Relaxed surfaces of Pb3SnTe4 (P4/mmm)

Miller indices refer to the conventional cell with roughly a = 4.6 Å, c = 13.0 Å. A slab's termination, or an adsorbate's site, needn't be the most stable one. Unless it was free, the lattice is the bulk crystal's, which may come from another functional.

A (001) slab (3 Pb, 1 Sn and 4 Te atoms), relaxed in r2SCAN+rVV10 with the first 4 atoms held:
8
Lattice="4.5635 0 0 0 4.5635 0 0 0 24.0878" pbc="T T F"
Pb 2.282 2.282 10.447
Te 0 0 10.48
Sn 0 0 13.662
Te 2.282 2.282 13.662
Te 2.282 2.282 7.291
Pb 0 0 7.416
Te 0 0 16.725
Pb 2.282 2.282 16.699

A (110) slab (12 Pb, 4 Sn and 16 Te atoms), relaxed in r2SCAN+rVV10:
32
Lattice="6.4538 0 0 0 12.9044 0 0 0 24.1006" pbc="T T F"
Te 0 0 7.143
Te 3.227 3.259 7.142
Te 3.227 9.646 7.142
Te 0 6.452 7.273
Pb 3.227 0 7.406
Pb 0 3.219 7.414
Pb 0 9.685 7.414
Sn 3.227 6.452 7.451
Pb 0 0 10.218
Pb 3.227 3.23 10.214
Sn 0 6.452 10.212
Pb 3.227 9.674 10.214
Te 3.227 0 10.443
Te 3.227 6.452 10.383
Te 0 3.258 10.45
Te 0 9.647 10.45
Te 0 0 13.658
Te 3.227 3.258 13.651
Te 0 6.452 13.718
Te 3.227 9.647 13.651
Pb 3.227 0 13.883
Pb 0 3.23 13.887
Sn 3.227 6.452 13.889
Pb 0 9.674 13.887
Sn 0 6.452 16.649
Pb 0 0 16.695
Pb 3.227 3.219 16.687
Pb 3.227 9.685 16.687
Te 3.227 6.452 16.828
Te 3.227 0 16.958
Te 0 3.259 16.959
Te 0 9.646 16.959

A (116) slab (18 Pb, 6 Sn and 24 Te atoms), relaxed in r2SCAN+rVV10 with the first 16 atoms held:
48
Lattice="6.4538 0 0 0 23.2677 0 0 0 24.2996" pbc="T T F"
Sn 0 3.578 10.789
Te 3.227 3.578 10.789
Te 0 15.212 10.789
Pb 3.227 15.212 10.789
Te 3.227 8.028 11.648
Pb 0 8.047 11.675
Te 0 19.711 11.721
Pb 3.227 19.692 11.693
Te 0 0.893 12.579
Sn 3.227 0.893 12.579
Pb 0 12.527 12.579
Te 3.227 12.527 12.579
Te 0 5.343 13.437
Pb 3.227 5.362 13.465
Pb 0 17.007 13.483
Te 3.227 17.026 13.51
Te 0 20.676 7.152
Te 3.227 8.942 7.25
Pb 3.227 20.547 7.408
Sn 0 8.867 7.456
Te 3.227 13.586 8.145
Te 0 2.001 8.239
Pb 3.227 1.866 8.334
Pb 0 13.492 8.317
Te 0 6.412 9.013
Sn 3.227 6.624 9.046
Te 3.227 18.017 9.023
Pb 0 18.266 9.047
Pb 3.227 10.892 9.619
Pb 0 22.503 9.622
Te 0 10.772 9.757
Te 3.227 22.438 9.816
Te 0 9.787 14.487
Te 3.227 21.399 14.486
Pb 3.227 9.689 14.686
Sn 0 21.338 14.673
Pb 0 2.324 15.228
Te 3.227 2.498 15.164
Te 0 14.192 15.246
Pb 3.227 13.965 15.255
Pb 0 7.062 15.916
Sn 3.227 18.762 15.878
Te 3.227 6.989 16.128
Te 0 18.742 16.069
Pb 3.227 0.017 16.871
Pb 0 11.674 16.885
Te 3.227 11.543 17.129
Te 0 23.114 17.061

A (111) slab (12 Pb, 4 Sn and 16 Te atoms), relaxed in r2SCAN+rVV10 with the first 12 atoms held:
32
Lattice="6.4538 0 0 3.2269 13.3018 0 0 0 26.17" pbc="T T F"
Pb 3.227 7.813 11.121
Te 6.454 7.781 11.112
Te 3.227 10.953 11.906
Pb 6.454 10.953 11.906
Te 3.227 0.824 12.699
Pb 6.454 0.792 12.691
Sn 3.227 3.911 13.471
Te 6.454 3.911 13.471
Te 3.227 6.998 14.243
Pb 6.454 7.031 14.251
Pb 3.227 10.171 15.036
Te 6.454 10.171 15.036
Te 6.399 5.417 7.277
Sn 3.421 5.639 7.468
Te 3.233 8.53 8.002
Pb 6.518 8.406 8.13
Te 6.46 11.694 8.835
Pb 3.332 11.758 8.966
Te 6.459 1.56 9.616
Pb 3.27 1.393 9.713
Sn 6.532 4.646 10.089
Te 3.188 4.716 10.261
Te 3.228 13.261 15.857
Pb 3.253 0.018 16.068
Te 3.2 3.189 16.41
Sn 6.55 3.364 16.37
Pb 3.307 6.24 17.19
Te 6.462 6.219 17.312
Pb 6.495 9.584 18.038
Te 3.232 9.402 18.153
Pb 3.291 12.353 18.744
Te 6.46 12.511 19.004

A (311) slab (48 Pb, 16 Sn and 64 Te atoms), relaxed in r2SCAN+rVV10:
128
Lattice="14.431 0 0 5.7724 25.9698 0 0 0 25.8933" pbc="T T F"
Te 18.726 19.988 7.4
Te 1.369 3.72 7.579
Te 11.553 16.859 7.555
Sn 11.658 19.759 7.613
Pb 4.368 16.938 7.804
Te 8.651 0.579 7.886
Pb 8.726 3.573 7.854
Te 4.254 13.482 7.899
Pb 1.449 0.732 8.112
Pb 11.596 13.366 8.193
Te 7.113 23.204 8.23
Te 11.522 10.247 8.255
Pb 4.349 10.42 8.477
Pb 14.498 23.239 8.532
Te 4.289 7.087 8.663
Te 14.407 20.055 8.73
Sn 6.924 20.249 8.727
Te 7.176 16.848 8.928
Te 11.516 3.878 8.976
Pb 4.048 3.954 9.011
Sn 11.612 7.134 8.963
Pb 14.267 16.826 9.12
Te 4.276 0.632 9.25
Te 14.387 13.628 9.283
Pb 6.945 13.713 9.344
Pb 11.377 0.67 9.453
Te 7.164 10.365 9.602
Pb 9.822 23.431 9.648
Te 17.269 23.364 9.669
Pb 14.234 10.409 9.787
Sn 6.943 7.255 10.001
Sn 17.478 20.214 10.016
Te 14.321 7.211 10.096
Te 10.188 20.183 10.145
Pb 14.532 3.993 10.298
Pb 10.132 17.008 10.301
Te 7.201 3.993 10.429
Te 17.318 17.037 10.473
Pb 7.225 0.808 10.632
Pb 17.426 13.791 10.646
Te 14.43 0.807 10.814
Te 10.095 13.797 10.779
Pb 10.132 10.571 10.987
Pb 5.887 23.572 10.998
Te 2.882 10.538 11.145
Te 12.985 23.529 11.12
Sn 3.07 7.375 11.35
Sn 12.959 20.373 11.42
Te 10.159 7.399 11.514
Te 5.781 20.368 11.505
Pb 5.84 17.163 11.735
Te 2.9 4.189 11.847
Pb 10.091 4.176 11.758
Te 12.986 17.201 11.855
Pb 2.955 0.955 12.084
Pb 13.004 13.944 12.108
Te 10.085 0.972 12.201
Te 5.796 13.933 12.181
Pb 5.822 10.715 12.425
Te 12.974 10.721 12.543
Te 8.704 23.656 12.494
Pb 15.885 23.717 12.473
Te 5.818 7.496 12.74
Sn 12.982 7.508 12.822
Sn 8.665 20.547 13.071
Te 15.828 20.559 13.153
Pb 5.762 4.338 13.421
Te 12.942 4.399 13.4
Te 8.673 17.333 13.35
Pb 15.825 17.34 13.468
Te 5.789 1.113 13.692
Te 15.85 14.122 13.712
Pb 12.919 1.13 13.81
Pb 8.642 14.111 13.786
Te 8.66 10.854 14.039
Te 18.747 23.866 14.047
Pb 11.556 23.879 14.135
Pb 15.806 10.892 14.158
Te 15.865 7.686 14.389
Te 11.487 20.656 14.379
Sn 8.687 7.681 14.473
Sn 18.576 20.68 14.544
Te 4.334 17.517 14.748
Te 8.662 4.526 14.773
Pb 1.329 4.483 14.895
Pb 11.515 17.484 14.906
Te 1.444 1.278 15.079
Te 11.551 14.258 15.115
Pb 4.22 14.264 15.247
Pb 8.649 1.277 15.262
Te 4.329 11.018 15.42
Te 14.446 24.062 15.464
Pb 11.515 11.047 15.593
Pb 7.114 24.061 15.595
Te 11.459 7.871 15.748
Te 7.325 20.843 15.798
Sn 4.168 7.841 15.878
Sn 14.703 20.799 15.892
Pb 7.412 17.646 16.107
Pb 11.825 4.624 16.245
Te 4.378 4.691 16.225
Te 14.483 17.69 16.291
Pb 4.498 1.415 16.441
Pb 14.701 14.342 16.549
Te 11.598 1.453 16.643
Te 7.26 14.427 16.61
Pb 7.38 11.229 16.774
Sn 10.034 20.921 16.93
Pb 17.599 24.101 16.882
Te 10.131 24.177 16.918
Te 14.47 11.207 16.965
Sn 14.722 7.806 17.167
Te 7.24 7.999 17.163
Te 17.358 20.968 17.23
Pb 7.149 4.816 17.362
Pb 17.297 17.634 17.416
Te 10.124 17.807 17.639
Te 14.534 4.851 17.663
Pb 10.05 14.688 17.701
Pb 14.425 1.353 17.781
Te 7.223 1.506 18.007
Te 17.393 14.572 17.994
Pb 12.921 24.482 18.039
Pb 2.848 11.116 18.089
Sn 9.988 8.296 18.28
Te 10.094 11.196 18.338
Te 5.846 24.334 18.314
Te 2.921 8.067 18.493

A (111) slab (24 Pb, 8 Sn and 32 Te atoms), relaxed in r2SCAN+rVV10 with the first 20 atoms held:
64
Lattice="6.4538 0 0 0 26.6036 0 0 0 26.942" pbc="T T F"
Pb 0 10.953 11.906
Te 3.227 10.953 11.906
Te 0 24.255 11.906
Pb 3.227 24.255 11.906
Pb 0 0.792 12.691
Te 3.227 0.824 12.699
Te 0 14.126 12.699
Pb 3.227 14.093 12.691
Te 0 3.911 13.471
Sn 3.227 3.911 13.471
Sn 0 17.213 13.471
Te 3.227 17.213 13.471
Te 3.227 6.998 14.243
Te 0 20.3 14.243
Pb 0 7.031 14.251
Pb 3.227 20.332 14.251
Te 0 10.171 15.036
Pb 3.227 10.171 15.036
Pb 0 23.472 15.036
Te 3.227 23.472 15.036
Te 0 5.412 7.27
Sn 3.227 5.632 7.432
Te 3.227 8.533 7.917
Te 0 21.899 7.942
Pb 0 8.39 8.117
Pb 3.227 22.048 8.188
Te 3.227 25.003 8.772
Te 0 11.705 8.853
Pb 0 24.836 8.898
Pb 3.227 11.798 8.999
Te 0 1.584 9.634
Te 3.227 14.889 9.601
Pb 0 14.724 9.713
Pb 3.227 1.505 9.756
Sn 0 4.582 10.063
Te 3.227 4.71 10.225
Sn 3.227 17.841 10.611
Te 0 17.922 10.56
Pb 0 21.062 10.868
Pb 3.227 7.838 10.982
Te 0 7.82 11.108
Te 3.227 21.119 11.067
Te 3.227 13.304 15.834
Te 0 0.005 15.875
Pb 0 13.286 15.96
Pb 3.227 0.062 16.074
Sn 0 3.283 16.331
Te 3.227 3.202 16.382
Te 0 16.414 16.717
Sn 3.227 16.542 16.879
Pb 3.227 6.4 17.229
Pb 0 19.619 17.186
Te 0 6.235 17.341
Te 3.227 19.539 17.308
Pb 0 9.326 17.943
Pb 3.227 22.891 18.044
Te 3.227 9.419 18.089
Te 0 22.725 18.17
Pb 3.227 12.734 18.825
Pb 0 25.679 18.754
Te 0 12.591 19.025
Te 3.227 25.828 19
Sn 0 15.492 19.509
Te 3.227 15.712 19.672

A (111) slab (12 Pb, 4 Sn and 16 Te atoms), relaxed in r2SCAN+rVV10 with the first 12 atoms held:
32
Lattice="6.4538 0 0 3.2269 13.3018 0 0 0 26.1568" pbc="T T F"
Pb 3.227 1.574 11.126
Te 6.454 1.607 11.134
Te 3.227 4.694 11.906
Sn 6.454 4.694 11.906
Pb 3.227 7.813 12.686
Te 6.454 7.781 12.678
Te 3.227 10.953 13.471
Pb 6.454 10.953 13.471
Te 3.227 0.824 14.264
Pb 6.454 0.792 14.256
Sn 3.227 3.911 15.036
Te 6.454 3.911 15.036
Te 3.223 12.506 7.156
Pb 6.453 12.73 7.41
Te 3.225 2.372 8.032
Pb 6.451 2.139 8.116
Te 6.452 5.415 8.966
Sn 3.228 5.507 9.067
Te 3.226 8.532 9.6
Pb 6.452 8.42 9.712
Pb 3.226 11.718 10.085
Te 6.454 11.763 10.286
Te 3.227 6.96 15.834
Pb 6.456 7.069 16.035
Pb 3.229 10.377 16.45
Te 6.455 10.195 16.542
Pb 6.454 13.271 17.188
Te 6.455 0.027 17.325
Te 3.228 3.174 18.016
Sn 6.455 3.355 17.955
Pb 3.227 6.085 18.725
Te 6.456 6.168 18.954

A (001) slab (3 Pb, 1 Sn and 4 Te atoms), relaxed in r2SCAN+rVV10 with the first 4 atoms held:
8
Lattice="4.5635 0 0 0 4.5635 0 0 0 24.1422" pbc="T T F"
Te 0 0 10.392
Pb 2.282 2.282 10.426
Pb 0 0 13.662
Te 2.282 2.282 13.662
Te 2.282 2.282 7.314
Sn 0 0 7.429
Pb 2.282 2.282 16.714
Te 0 0 16.804

A (212) slab (18 Pb, 6 Sn and 24 Te atoms), relaxed in r2SCAN+rVV10 with the first 20 atoms held:
48
Lattice="10.2043 0 0 2.0409 13.5346 0 0 0 28.0377" pbc="T T F"
Te 5.102 1.539 12.075
Te 8.163 4.964 12.061
Te 11.225 8.306 12.075
Te 4.082 11.648 12.088
Pb 8.163 1.846 13.048
Pb 1.02 5.24 13.044
Sn 4.082 8.614 13.048
Pb 7.143 11.987 13.051
Te 1.02 2.154 14.02
Te 4.082 5.58 14.007
Te 7.143 8.921 14.02
Te 10.204 12.263 14.034
Pb 4.082 2.462 14.993
Pb 7.143 5.856 14.99
Sn 10.204 9.229 14.993
Pb 3.061 12.603 14.997
Te 7.143 2.77 15.966
Te 10.204 6.195 15.953
Te 3.061 9.537 15.966
Te 6.123 12.879 15.98
Pb 2.178 13.353 7.479
Te 3.028 0.335 8.129
Te 2.028 10.435 8.144
Pb 4.926 10.915 9.233
Pb 6.032 0.415 9.406
Sn 2.191 7.345 9.534
Te 9.174 0.989 10.015
Te 1.987 4.38 10.191
Te 5.028 7.733 10.241
Te 8.127 11.064 10.172
Pb 2.045 1.29 10.916
Pb 11.198 11.446 10.852
Pb 4.907 4.705 11.204
Sn 8.093 7.895 11.42
Pb 9.26 13.315 16.705
Pb 10.395 2.967 16.837
Pb 3.033 6.398 17.086
Sn 6.149 9.758 17.129
Te 3.125 3.36 17.849
Te 9.186 10.1 17.784
Te 2.076 13.518 17.928
Te 6.12 6.778 17.978
Pb 2.935 0.351 18.595
Pb 9.25 7.239 18.623
Sn 2.233 10.299 18.722
Te 5.085 10.718 19.754
Te 2.064 7.455 19.867
Pb 4.945 7.832 20.542

A (112) slab (12 Pb, 4 Sn and 16 Te atoms), relaxed in r2SCAN+rVV10 with the first 16 atoms held:
32
Lattice="6.4538 0 0 0 14.4283 0 0 0 27.4026" pbc="T T F"
Pb 3.227 0.008 11.544
Pb 0 7.203 11.534
Te 3.227 7.173 11.519
Te 0 0.038 11.559
Sn 0 2.884 12.982
Te 3.227 2.884 12.982
Te 0 10.098 12.982
Pb 3.227 10.098 12.982
Te 0 5.73 14.406
Pb 3.227 5.76 14.42
Pb 0 12.993 14.43
Te 3.227 13.023 14.445
Te 0 1.441 15.868
Sn 3.227 1.441 15.868
Pb 0 8.655 15.868
Te 3.227 8.655 15.868
Te 0 13.055 7.198
Pb 3.227 13.157 7.507
Pb 0 1.322 8.744
Te 3.227 1.487 8.719
Pb 0 11.807 9.943
Te 3.227 11.57 10.074
Te 0 4.259 10.309
Sn 3.227 4.327 10.404
Pb 3.227 11.513 17.092
Te 0 11.549 17.225
Te 3.227 4.24 17.288
Pb 0 4.095 17.449
Te 3.227 0.037 18.596
Sn 0 0.138 18.572
Pb 3.227 2.733 19.899
Te 0 2.719 20.15

A (116) slab (18 Pb, 6 Sn and 24 Te atoms), relaxed in r2SCAN+rVV10 with the first 20 atoms held:
48
Lattice="6.4538 0 0 0 23.2677 0 0 0 25.231" pbc="T T F"
Pb 0 11.637 10.835
Te 0 23.241 10.789
Pb 3.227 23.259 10.817
Te 3.227 11.656 10.862
Te 0 4.472 11.721
Pb 3.227 4.472 11.721
Sn 0 16.106 11.721
Te 3.227 16.106 11.721
Pb 3.227 8.952 12.624
Pb 0 20.574 12.607
Te 3.227 20.556 12.579
Te 0 8.97 12.652
Pb 0 1.787 13.51
Te 3.227 1.787 13.51
Te 0 13.42 13.51
Sn 3.227 13.42 13.51
Pb 0 6.267 14.414
Te 3.227 6.285 14.442
Te 0 17.87 14.369
Pb 3.227 17.889 14.396
Te 0 5.431 7.163
Pb 3.227 5.302 7.413
Te 0 10.002 8.149
Pb 3.227 9.922 8.348
Te 3.227 21.502 8.271
Sn 0 21.402 8.482
Te 3.227 2.775 9.027
Pb 0 3.013 9.035
Pb 3.227 14.344 9.316
Te 0 14.42 9.282
Pb 0 7.32 9.581
Te 3.227 7.221 9.799
Te 0 18.884 9.976
Sn 3.227 19.116 9.976
Sn 0 10.41 15.255
Te 3.227 10.642 15.255
Te 0 22.305 15.432
Pb 3.227 22.206 15.65
Te 3.227 15.106 15.949
Pb 0 15.182 15.915
Pb 3.227 3.246 16.196
Te 0 3.484 16.204
Sn 3.227 8.124 16.749
Pb 0 19.604 16.883
Te 0 8.024 16.96
Te 3.227 19.524 17.082
Pb 0 0.957 17.818
Te 3.227 0.828 18.068

A (112) slab (12 Pb, 4 Sn and 16 Te atoms), relaxed in r2SCAN+rVV10 with the first 16 atoms held:
32
Lattice="6.4538 0 0 0 14.4283 0 0 0 24.5409" pbc="T T F"
Te 0 0.038 10.135
Pb 3.227 0.008 10.12
Pb 0 7.203 10.111
Te 3.227 7.173 10.096
Sn 0 2.884 11.559
Te 3.227 2.884 11.559
Te 0 10.098 11.559
Pb 3.227 10.098 11.559
Te 0 5.73 12.982
Pb 3.227 5.76 12.997
Pb 0 12.993 13.007
Te 3.227 13.023 13.021
Te 0 1.441 14.445
Sn 3.227 1.441 14.445
Pb 0 8.655 14.445
Te 3.227 8.655 14.445
Te 3.227 1.416 7.334
Te 0 8.545 7.298
Pb 0 1.513 7.503
Pb 3.227 8.714 7.498
Pb 0 11.234 8.704
Te 3.227 11.495 8.677
Sn 3.227 3.982 8.779
Te 0 4.224 8.796
Te 3.227 4.321 15.849
Pb 0 4.613 15.849
Te 0 11.639 15.913
Pb 3.227 11.857 15.857
Pb 3.227 7.099 17.044
Sn 0 14.38 16.971
Te 3.227 0.176 17.144
Te 0 7.316 17.25

A (113) slab (12 Pb, 4 Sn and 16 Te atoms), relaxed in r2SCAN+rVV10 with the first 16 atoms held:
32
Lattice="6.4538 0 0 3.2269 16.1319 0 0 0 27.9654" pbc="T T F"
Pb 6.454 14.848 11.734
Te 3.227 14.875 11.754
Te 3.227 10.323 12.373
Pb 6.454 10.323 12.373
Te 3.227 5.77 12.992
Pb 6.454 5.797 13.012
Te 3.227 1.288 13.663
Sn 6.454 1.288 13.663
Pb 3.227 12.912 14.315
Te 6.454 12.938 14.335
Pb 3.227 8.386 14.954
Te 6.454 8.386 14.954
Te 6.454 3.834 15.573
Pb 3.227 3.861 15.593
Te 3.227 15.484 16.244
Sn 6.454 15.484 16.244
Te 3.227 14.254 7.245
Pb 6.454 14.321 7.553
Pb 6.454 0.513 9.218
Te 3.227 0.691 9.238
Pb 3.227 12.51 9.741
Te 6.454 12.291 9.8
Te 6.454 3.118 11.267
Sn 3.227 3.192 11.377
Pb 6.454 10.962 16.681
Te 3.227 10.996 16.824
Te 3.227 1.85 18.119
Pb 6.454 1.715 18.223
Te 6.454 13.618 18.668
Sn 3.227 13.727 18.675
Pb 6.454 16.035 20.438
Te 3.227 15.996 20.665

A (213) slab (36 Pb, 12 Sn and 48 Te atoms), relaxed in r2SCAN+rVV10:
96
Lattice="14.4283 0 0 2.8868 20.2034 0 0 0 25.4831" pbc="T T F"
Te 10.199 1.707 7.394
Pb 2.803 1.625 7.544
Te 7.348 5.281 7.641
Te 8.707 15.329 7.655
Pb 14.341 5.127 8.003
Pb 15.835 15.221 7.956
Te 4.452 8.721 8.053
Te 5.726 18.893 8.063
Sn 12.931 19.135 8.323
Sn 11.51 8.461 8.524
Te 15.864 12.294 8.503
Te 14.401 2.174 8.587
Pb 7.432 2.402 8.577
Pb 8.66 12.482 8.669
Pb 4.631 5.803 8.933
Te 13.077 15.614 9.124
Pb 6.058 15.714 9.101
Te 11.601 5.562 9.211
Te 8.793 9.01 9.422
Pb 1.778 9.083 9.415
Te 10.165 19.188 9.399
Pb 3.004 19.13 9.612
Te 5.85 12.603 9.854
Sn 13.212 12.652 9.942
Sn 11.359 2.32 9.987
Te 4.314 2.493 10.003
Pb 10.057 16.157 10.219
Pb 8.484 6.004 10.328
Te 1.39 6.034 10.448
Te 2.856 16.102 10.461
Pb 5.685 9.45 10.709
Pb 7.145 19.64 10.737
Te 12.998 9.414 10.885
Te 14.373 19.572 10.903
Pb 2.834 12.894 11.235
Pb 1.468 2.887 11.33
Te 10.121 12.984 11.313
Te 8.674 2.873 11.379
Sn 14.399 16.388 11.704
Te 5.716 6.385 11.769
Sn 13.054 6.441 11.803
Te 7.255 16.517 11.787
Te 2.852 9.875 12.142
Pb 10.094 9.903 12.09
Pb 11.421 19.969 12.121
Te 4.267 20.005 12.213
Te 14.39 13.328 12.577
Pb 7.238 13.365 12.574
Pb 5.752 3.333 12.909
Te 13.029 3.37 12.906
Te 10.138 6.823 13.341
Te 11.611 16.896 13.27
Pb 2.897 6.795 13.393
Pb 4.456 16.933 13.362
Te 5.736 0.181 13.696
Te 7.275 10.313 13.714
Sn 14.365 10.257 13.68
Sn 13.019 0.31 13.78
Te 4.316 13.825 14.104
Te 2.87 3.714 14.17
Pb 10.156 3.804 14.248
Pb 11.522 13.811 14.153
Te 14.42 7.284 14.598
Te 15.933 17.33 14.58
Pb 8.733 17.262 14.746
Pb 7.305 7.248 14.774
Te 10.134 0.596 15.022
Te 11.601 10.664 15.035
Pb 4.506 10.695 15.155
Pb 2.933 0.541 15.264
Sn 14.206 4.046 15.541
Te 8.676 14.205 15.48
Sn 16.06 14.378 15.496
Te 7.14 4.095 15.629
Pb 12.873 17.772 15.871
Pb 11.213 7.615 16.068
Te 4.197 7.688 16.061
Te 5.712 17.714 16.084
Te 15.818 11.136 16.272
Pb 6.933 0.985 16.382
Te 14.341 1.084 16.359
Pb 8.359 10.895 16.55
Pb 4.33 4.216 16.814
Pb 5.558 14.296 16.906
Te 13.018 14.524 16.896
Te 11.555 4.404 16.98
Sn 1.48 8.237 16.959
Sn 2.946 17.767 17.16
Te 8.538 7.977 17.43
Te 10.151 18.009 17.42
Pb 11.583 1.477 17.527
Pb 13.077 11.571 17.48
Te 4.284 1.369 17.828
Te 5.642 11.418 17.842
Pb 10.188 15.074 17.939
Te 2.791 14.991 18.089

A (112) slab (12 Pb, 4 Sn and 16 Te atoms), relaxed in r2SCAN+rVV10 with the first 12 atoms held:
32
Lattice="6.4538 0 0 0 14.4283 0 0 0 26.0036" pbc="T T F"
Sn 0 2.884 11.559
Te 3.227 2.884 11.559
Te 0 10.098 11.559
Pb 3.227 10.098 11.559
Te 0 5.73 12.982
Pb 3.227 5.76 12.997
Pb 0 12.993 13.007
Te 3.227 13.023 13.021
Te 0 1.441 14.445
Sn 3.227 1.441 14.445
Pb 0 8.655 14.445
Te 3.227 8.655 14.445
Te 0 8.658 7.166
Pb 3.227 8.748 7.372
Te 3.227 11.46 8.662
Pb 0 11.308 8.755
Te 0 4.155 8.863
Sn 3.227 4.288 8.969
Pb 0 7.081 9.793
Te 3.227 7.112 9.961
Te 0 0.04 10.276
Pb 3.227 14.338 10.312
Te 3.227 4.285 15.727
Pb 0 4.415 15.692
Te 0 11.641 16.042
Pb 3.227 11.672 16.211
Sn 0 0.037 17.035
Te 3.227 0.17 17.141
Pb 3.227 7.445 17.249
Te 0 7.293 17.341
Pb 0 10.005 18.632
Te 3.227 10.095 18.838
